Relaxed structures from a DFT study of the gas-phase oxidative addition IrCl(CO)2 + NH3 → IrH(NH2)Cl(CO)2

They can include metastable forms and fragments. Learned potentials proposed many of the starting structures.

A free molecule (2 C, 1 Cl, 3 H, 1 Ir, 1 N and 2 O atoms, singlet), relaxed in ωB97X-D3(BJ):
10
pbc="F F F"
Ir -0.001 -0.17 0.166
C -0.722 -0.29 1.94
O -1.187 -0.407 2.969
C -0.134 1.705 0.041
O -0.191 2.839 -0.04
Cl 0.207 -2.494 0.211
H 1.289 -0.016 1.023
N 0.126 -0.332 -1.753
H 0.258 0.407 -2.426
H 0.355 -1.242 -2.132

The reactants' complex (2 C, 1 Cl, 3 H, 1 Ir, 1 N and 2 O atoms, singlet), relaxed in ωB97X-D3(BJ):
10
pbc="F F F"
Ir -0.151 -0.144 0.475
C -0.627 1.624 0.223
O -0.915 2.722 0.048
C -0.862 -0.146 2.193
O -1.292 -0.169 3.249
Cl 0.508 -2.374 0.65
N 0.72 -0.327 -1.475
H 0.056 -0.185 -2.231
H 1.512 0.291 -1.626
H 1.048 -1.293 -1.506
